Relaxed structures from a DFT study of the reaction SiH4(g) → SiH3* + H* (dissociative adsorption) at two neighbouring atoms of a step's edge (bare C and bare C) on otherwise H-covered 4H-SiC(0001) with bilayer steps

They can include metastable forms and reference structures, such as a clean host or a free molecule. Learned potentials proposed many of the starting structures, and made any amorphous part.

A slab (C80H66Si81, net moment 2 μB), relaxed in r2SCAN+rVV10 with the first 96 atoms held:
227
Lattice="12.2996 0 0 0 21.3035 0 0 0 22.5" pbc="T T F"
H 0 1.775 6
H 3.075 1.775 6
H 6.15 1.775 6
H 9.225 1.775 6
H 1.537 4.438 6
H 4.612 4.438 6
H 7.687 4.438 6
H 10.762 4.438 6
H 0 7.101 6
H 3.075 7.101 6
H 6.15 7.101 6
H 9.225 7.101 6
H 1.537 9.764 6
H 4.612 9.764 6
H 7.687 9.764 6
H 10.762 9.764 6
H 0 12.427 6
H 3.075 12.427 6
H 6.15 12.427 6
H 9.225 12.427 6
H 1.537 15.09 6
H 4.612 15.09 6
H 7.687 15.09 6
H 10.762 15.09 6
H 0 17.753 6
H 3.075 17.753 6
H 6.15 17.753 6
H 9.225 17.753 6
H 1.537 20.416 6
H 4.612 20.416 6
H 7.687 20.416 6
H 10.762 20.416 6
C 0 1.775 7.08
C 3.075 1.775 7.08
C 6.15 1.775 7.08
C 9.225 1.775 7.08
C 1.537 4.438 7.08
C 4.612 4.438 7.08
C 7.687 4.438 7.08
C 10.762 4.438 7.08
C 0 7.101 7.08
C 3.075 7.101 7.08
C 6.15 7.101 7.08
C 9.225 7.101 7.08
C 1.537 9.764 7.08
C 4.612 9.764 7.08
C 7.687 9.764 7.08
C 10.762 9.764 7.08
C 0 12.427 7.08
C 3.075 12.427 7.08
C 6.15 12.427 7.08
C 9.225 12.427 7.08
C 1.537 15.09 7.08
C 4.612 15.09 7.08
C 7.687 15.09 7.08
C 10.762 15.09 7.08
C 0 17.753 7.08
C 3.075 17.753 7.08
C 6.15 17.753 7.08
C 9.225 17.753 7.08
C 1.537 20.416 7.08
C 4.612 20.416 7.08
C 7.687 20.416 7.08
C 10.762 20.416 7.08
Si 0 0 7.707
Si 3.075 0 7.707
Si 6.15 0 7.707
Si 9.225 0 7.707
Si 1.537 2.663 7.707
Si 4.612 2.663 7.707
Si 7.687 2.663 7.707
Si 10.762 2.663 7.707
Si 0 5.326 7.707
Si 3.075 5.326 7.707
Si 6.15 5.326 7.707
Si 9.225 5.326 7.707
Si 1.537 7.989 7.707
Si 4.612 7.989 7.707
Si 7.687 7.989 7.707
Si 10.762 7.989 7.707
Si 0 10.652 7.707
Si 3.075 10.652 7.707
Si 6.15 10.652 7.707
Si 9.225 10.652 7.707
Si 1.537 13.315 7.707
Si 4.612 13.315 7.707
Si 7.687 13.315 7.707
Si 10.762 13.315 7.707
Si 0 15.978 7.707
Si 3.075 15.978 7.707
Si 6.15 15.978 7.707
Si 9.225 15.978 7.707
Si 1.537 18.641 7.707
Si 4.612 18.641 7.707
Si 7.687 18.641 7.707
Si 10.762 18.641 7.707
C 0 0.006 9.546
C 3.075 0.007 9.546
C 6.15 0.007 9.546
C 9.225 0.007 9.546
C 1.537 2.65 9.578
C 10.762 2.65 9.578
C 4.612 2.651 9.579
C 7.687 2.651 9.579
C 0 5.298 9.602
C 3.074 5.298 9.603
C 6.15 5.298 9.604
C 9.225 5.298 9.603
C 1.538 7.969 9.604
C 4.612 7.963 9.599
C 7.687 7.963 9.599
C 10.762 7.969 9.604
C 0 10.645 9.609
C 3.073 10.646 9.606
C 6.15 10.647 9.603
C 9.227 10.646 9.606
C 1.539 13.32 9.596
C 4.613 13.32 9.596
C 7.687 13.32 9.597
C 10.761 13.32 9.597
C 0 15.994 9.6
C 3.075 15.994 9.6
C 6.15 15.994 9.6
C 9.224 15.994 9.6
C 1.538 18.677 9.649
C 4.613 18.677 9.65
C 7.687 18.677 9.65
C 10.762 18.677 9.649
Si 0 1.756 10.172
Si 3.075 1.757 10.172
Si 6.15 1.757 10.172
Si 9.225 1.757 10.172
Si 1.537 4.401 10.231
Si 4.612 4.402 10.232
Si 7.688 4.402 10.232
Si 10.763 4.401 10.231
Si 0 7.067 10.235
Si 3.074 7.068 10.238
Si 6.15 7.068 10.241
Si 9.226 7.068 10.238
Si 1.537 9.746 10.245
Si 10.762 9.746 10.245
Si 4.612 9.754 10.23
Si 7.687 9.754 10.231
Si 0 12.43 10.207
Si 3.077 12.428 10.212
Si 6.15 12.427 10.211
Si 9.223 12.428 10.212
Si 1.538 15.1 10.214
Si 4.613 15.1 10.215
Si 7.687 15.1 10.215
Si 10.762 15.1 10.214
Si 0 17.771 10.245
Si 3.075 17.771 10.245
Si 6.15 17.771 10.245
Si 9.225 17.771 10.245
Si 1.538 20.496 10.257
Si 4.613 20.497 10.257
Si 7.687 20.497 10.257
Si 10.762 20.496 10.257
H 3.082 12.45 11.703
H 6.149 12.438 11.701
H 9.217 12.449 11.704
H 0 12.463 11.699
H 1.538 15.094 11.705
H 4.613 15.093 11.705
H 7.686 15.093 11.706
H 10.762 15.094 11.705
H 0 17.736 11.736
H 3.075 17.736 11.736
H 6.15 17.735 11.736
H 9.225 17.736 11.736
C 0 1.586 12.048
C 3.075 1.587 12.048
C 6.15 1.589 12.048
C 9.225 1.587 12.048
C 1.536 4.292 12.118
C 4.611 4.294 12.12
C 7.689 4.295 12.12
C 10.764 4.292 12.118
C 0 6.993 12.122
C 3.067 6.989 12.128
C 6.15 6.984 12.133
C 9.232 6.989 12.128
C 4.608 9.504 12.059
C 7.692 9.505 12.061
C 1.533 9.644 12.121
C 10.768 9.644 12.121
Si 1.538 0.518 12.347
Si 4.613 0.52 12.347
Si 7.687 0.52 12.347
Si 10.762 0.518 12.347
H 1.528 10.658 12.543
H 10.773 10.658 12.542
Si 0 3.36 12.72
Si 3.074 3.362 12.72
Si 6.15 3.365 12.721
Si 9.226 3.362 12.72
Si 1.532 6.082 12.739
Si 4.606 6.085 12.743
Si 7.693 6.086 12.743
Si 10.768 6.082 12.739
Si 0 8.771 12.751
Si 3.062 8.781 12.761
Si 6.15 8.792 12.77
Si 9.238 8.781 12.761
H 1.538 21.201 13.698
H 4.613 21.203 13.699
H 7.687 21.203 13.699
H 10.762 21.201 13.698
H 4.773 11.663 14.072
H 7.189 11.678 14.122
H 0 3.348 14.21
H 3.073 3.35 14.211
H 9.227 3.35 14.211
H 6.15 3.352 14.211
H 1.528 6.088 14.23
H 4.603 6.09 14.234
H 7.696 6.09 14.235
H 10.772 6.088 14.23
H 0 8.771 14.242
H 5.965 13.768 14.2
H 3.08 8.79 14.25
H 6.147 8.803 14.259
H 9.222 8.79 14.251
Si 5.966 12.349 14.628
H 5.935 12.272 16.108
